Relaxed structures: Pnma NiGe(001) on R-3 MnTiO3(01-12)

3 cells of NiGe(001) on 2 of MnTiO3(01-12), with [100] along [01-1-1]; the film is strained by +4.7% and −0.5% in the plane and −2.5% along its normal. The learned potential PET-MAD placed the film on the substrate, for up to three pairs of terminations. DFT then relaxed up to 6 Å on each side of the interface, with the rest of the substrate held and the rest of the film rigid, and the same atoms of each slab alone.

The interface (24 Ge, 20 Mn, 24 Ni, 60 O and 20 Ti atoms), relaxed in r2SCAN+rVV10:
148
Lattice="0 5.5626 0 -10.2259 0 0 0 0 43.2" pbc="T T F"
O -5.859 4.11 7.269
O -0.746 4.11 7.269
O -6.738 1.232 7.361
O -1.625 1.232 7.361
Mn -7.541 3.129 7.675
Mn -2.428 3.129 7.675
Ti -5.331 0.194 7.776
Ti -0.218 0.194 7.776
O -9.157 1.783 8.223
O -4.044 1.783 8.223
O -8.636 4.75 8.358
O -3.523 4.75 8.358
Ti -7.802 0.683 9.074
Ti -2.689 0.683 9.074
Mn -10.174 3.321 9.095
Mn -5.061 3.321 9.095
O -5.992 5.508 9.481
O -0.879 5.508 9.481
O -6.957 2.635 9.568
O -1.844 2.635 9.568
O -8.395 0.795 10.838
O -3.282 0.795 10.838
O -9.357 3.552 10.958
O -4.244 3.552 10.958
Ti -7.665 2.758 11.259
Ti -2.552 2.758 11.259
Mn -5.117 5.547 11.295
Mn -0.004 5.547 11.295
O -6.67 4.17 11.946
O -1.557 4.17 11.946
O -6.112 1.631 12.062
O -0.999 1.631 12.062
Mn -7.67 0.214 12.816
Mn -2.557 0.214 12.816
Ti -5.113 3.06 12.775
Ti 0 3.06 12.775
O -8.546 2.257 13.061
O -3.433 2.257 13.061
O -9.546 4.977 13.234
O -4.433 4.977 13.234
O -5.793 3.175 14.528
O -0.68 3.175 14.528
O -6.793 0.332 14.7
O -1.679 0.332 14.7
Mn -7.67 2.375 14.946
Mn -2.557 2.375 14.946
Ti -5.113 5.092 14.986
Ti 0 5.092 14.986
O -9.227 0.958 15.699
O -4.114 0.958 15.699
O -8.668 3.981 15.815
O -3.556 3.981 15.815
Ti -7.67 5.41 16.528
Ti -2.557 5.41 16.528
Mn -5.113 2.564 16.569
Mn 0 2.564 16.569
O -5.99 4.606 16.814
O -0.877 4.606 16.814
O -6.989 1.764 16.987
O -1.876 1.764 16.987
O -8.35 5.525 18.281
O -3.237 5.525 18.281
O -9.349 2.682 18.453
O -4.236 2.682 18.453
Ti -7.67 1.879 18.739
Ti -2.557 1.879 18.739
Mn -5.113 4.725 18.699
Mn 0 4.725 18.699
O -6.661 3.299 19.446
O -1.558 3.303 19.422
O -1.003 0.762 19.533
O -6.101 0.768 19.564
Ti -0.006 2.186 20.244
Ti -5.102 2.189 20.278
Mn -7.671 4.899 20.267
Mn -2.559 4.913 20.263
O -8.546 1.376 20.529
O -3.426 1.405 20.567
O -9.534 4.103 20.687
O -4.408 4.117 20.743
O -5.775 2.321 22.025
O -0.68 2.297 21.952
O -6.759 4.987 22.132
O -1.714 5.005 22.121
Mn -7.671 1.552 22.346
Ti -0.028 4.254 22.424
Mn -2.538 1.52 22.462
Ti -5.028 4.244 22.495
O -9.251 0.094 23.127
O -4.098 0.125 23.196
O -8.661 3.126 23.261
O -3.59 3.111 23.383
Ti -7.604 4.561 23.819
Mn -10.088 1.804 24.044
Ti -2.45 4.519 23.994
Mn -5.167 1.789 24.089
O -0.874 3.649 24.136
O -1.645 0.806 24.312
O -7.055 0.925 24.261
O -6.037 3.767 24.355
Ge -7.671 0.645 26.012
Ge -4.267 0.393 26.123
Ge -1.201 0.475 26.102
Ni -6.152 4.327 26.394
Ni -9.333 4.514 26.48
Ni -2.7 4.376 26.637
Ni -9.568 1.567 26.992
Ni -5.957 1.561 27.234
Ni -2.722 1.671 27.401
Ge -7.794 3.133 27.567
Ge -0.886 3.279 27.596
Ge -4.434 3.299 27.705
Ge -6.087 5.336 28.673
Ge -9.494 5.435 28.68
Ge -2.688 5.415 28.835
Ni -7.798 1.514 29.266
Ni -4.403 1.532 29.333
Ni -0.928 1.562 29.287
Ni -7.813 4.292 29.908
Ni -0.926 4.293 29.936
Ni -4.412 4.264 29.988
Ge -6.119 2.6 30.547
Ge -2.659 2.605 30.526
Ge -9.473 2.598 30.551
Ge -7.788 0.468 31.516
Ge -4.38 0.468 31.516
Ge -0.971 0.468 31.516
Ni -9.491 4.343 32.103
Ni -6.082 4.343 32.103
Ni -2.674 4.343 32.103
Ni -9.493 1.523 32.79
Ni -6.085 1.523 32.79
Ni -2.676 1.523 32.79
Ge -7.788 3.199 33.287
Ge -4.379 3.199 33.287
Ge -0.971 3.199 33.287
Ge -9.493 5.379 34.421
Ge -6.084 5.379 34.421
Ge -2.675 5.379 34.421
Ni -7.788 1.477 34.87
Ni -4.38 1.477 34.87
Ni -0.971 1.477 34.87
Ni -7.788 4.148 35.477
Ni -4.379 4.148 35.477
Ni -0.971 4.148 35.477
Ge -9.491 2.615 35.976
Ge -6.082 2.615 35.976
Ge -2.674 2.615 35.976

The strained slab of Pnma NiGe(001) alone (24 Ge and 24 Ni atoms), relaxed in r2SCAN+rVV10:
48
Lattice="0 5.5626 0 -10.2259 0 0 0 0 23.04" pbc="T T F"
Ge -0.959 0.288 6.372
Ge -7.804 0.606 6.566
Ge -4.339 0.615 6.569
Ni -9.38 4.51 7.113
Ni -2.767 4.513 7.115
Ni -6.067 4.535 7.161
Ni -9.683 1.552 7.656
Ni -2.456 1.552 7.658
Ni -6.075 1.559 7.751
Ge -7.783 3.171 8.085
Ge -4.359 3.164 8.082
Ge -0.959 3.35 8.145
Ge -9.502 5.427 9.267
Ge -6.072 5.42 9.31
Ge -2.64 5.427 9.269
Ni -7.811 1.531 9.776
Ni -4.333 1.529 9.776
Ni -0.957 1.563 9.804
Ni -7.784 4.27 10.464
Ni -4.359 4.27 10.463
Ni -0.958 4.268 10.475
Ge -6.072 2.589 11.028
Ge -9.482 2.599 11.059
Ge -2.661 2.599 11.058
Ge -7.777 0.46 12.024
Ge -4.368 0.46 12.024
Ge -0.959 0.46 12.024
Ni -9.479 4.336 12.61
Ni -6.071 4.336 12.61
Ni -2.662 4.336 12.61
Ni -9.482 1.516 13.298
Ni -6.073 1.516 13.298
Ni -2.664 1.516 13.298
Ge -7.776 3.191 13.794
Ge -4.367 3.191 13.794
Ge -0.959 3.191 13.794
Ge -9.481 5.372 14.928
Ge -6.072 5.372 14.928
Ge -2.664 5.372 14.928
Ni -7.777 1.47 15.378
Ni -4.368 1.47 15.378
Ni -0.959 1.47 15.378
Ni -7.776 4.141 15.984
Ni -4.367 4.141 15.984
Ni -0.959 4.141 15.984
Ge -9.479 2.608 16.483
Ge -6.071 2.608 16.483
Ge -2.662 2.608 16.483
